Relaxed crystal structures

SnHPO3 (P-3), relaxed in r2SCAN:
{"group": "P-3", "cell": {"a": 5.104, "c": 9.541}, "sites": [["Sn", "2d", "1/3", "2/3", 0.1552], ["P", "2d", "2/3", "1/3", 0.3278], ["H", "2d", "2/3", "1/3", 0.4742], ["O", "6g", 0.4013, 0.3722, 0.2814]]}

SnHPO3 (R3), relaxed in r2SCAN:
{"group": "R3", "cell": {"a": 5.174, "c": 13.351}, "sites": [["Sn", "3a", 0, 0, 0.3333], ["P", "3a", 0, 0, 0.7901], ["H", "3a", 0, 0, 0.8954], ["O", "9b", 0.4095, 0.3801, 0.0919]]}

SnHPO3 (P-1), relaxed in r2SCAN:
{"group": "P-1", "cell": {"a": 4.955, "b": 5.074, "c": 20.172, "alpha": 89.49, "beta": 89.39, "gamma": 61}, "sites": [["Sn", "2i", 0.1615, 0.1784, 0.335], ["Sn", "2i", 0.1851, 0.1506, 0.8347], ["H", "2i", 0.0865, 0.1969, 0.5205], ["H", "2i", 0.2063, 0.1139, 0.0196], ["P", "2i", 0.1106, 0.1948, 0.0851], ["P", "2i", 0.1851, 0.1908, 0.5853], ["O", "2i", 0.0248, 0.865, 0.3669], ["O", "2i", 0.0333, 0.5237, 0.0911], ["O", "2i", 0.1574, 0.4994, 0.6001], ["O", "2i", 0.1763, 0.8407, 0.9024], ["O", "2i", 0.3675, 0.9783, 0.1315], ["O", "2i", 0.4786, 0.0577, 0.4129]]}

SnHPO3 (C2/m), relaxed in r2SCAN:
{"group": "C2/m", "cell": {"a": 7.898, "b": 5.486, "c": 9.338, "beta": 102.08}, "sites": [["Sn", "4i", 0.2206, 0, 0.3553], ["H", "4i", 0.1369, 0, 0.9368], ["P", "4i", 0.2009, 0, 0.8085], ["O", "4i", 0.0496, 0, 0.6741], ["O", "8j", 0.19, 0.2688, 0.1902]]}

SnHPO3 (Cmce), relaxed in r2SCAN:
{"group": "Cmce", "cell": {"a": 5.491, "b": 7.872, "c": 17.931}, "sites": [["Sn", "8f", 0, 0.2436, 0.0736], ["H", "8f", 0, 0.0287, 0.2778], ["P", "8f", 0, 0.1258, 0.3429], ["O", "8f", 0, 0.0073, 0.4113], ["O", "16g", 0.2311, 0.2345, 0.3424]]}

Sn3Ge(HPO3)4 (P1), relaxed in r2SCAN:
{"group": "P1", "cell": {"a": 4.768, "b": 10.839, "c": 9.313, "alpha": 89.89, "beta": 100.05, "gamma": 55.37}, "sites": [["Ge", "1a", 0.4026, 0.8951, 0.3429], ["Sn", "1a", 0.4485, 0.3898, 0.3567], ["Sn", "1a", 0.5586, 0.11, 0.6424], ["Sn", "1a", 0.5541, 0.6113, 0.6407], ["H", "1a", 0.2761, 0.931, 0.9366], ["H", "1a", 0.2652, 0.4336, 0.935], ["H", "1a", 0.6983, 0.0627, 0.0614], ["H", "1a", 0.7231, 0.5789, 0.0633], ["P", "1a", 0.4056, 0.8985, 0.8084], ["P", "1a", 0.3995, 0.3995, 0.8081], ["P", "1a", 0.5893, 0.0947, 0.1942], ["P", "1a", 0.5995, 0.6059, 0.1928], ["O", "1a", 0.1024, 0.9764, 0.6729], ["O", "1a", 0.0992, 0.4741, 0.671], ["O", "1a", 0.9103, 0.0134, 0.3233], ["O", "1a", 0.9051, 0.5285, 0.3271], ["O", "1a", 0.3628, 0.0365, 0.2003], ["O", "1a", 0.3828, 0.5422, 0.1894], ["O", "1a", 0.3756, 0.7784, 0.1931], ["O", "1a", 0.3801, 0.2658, 0.1951], ["O", "1a", 0.6296, 0.9585, 0.8108], ["O", "1a", 0.6197, 0.4612, 0.8099], ["O", "1a", 0.6194, 0.2275, 0.8118], ["O", "1a", 0.6222, 0.7268, 0.8098]]}
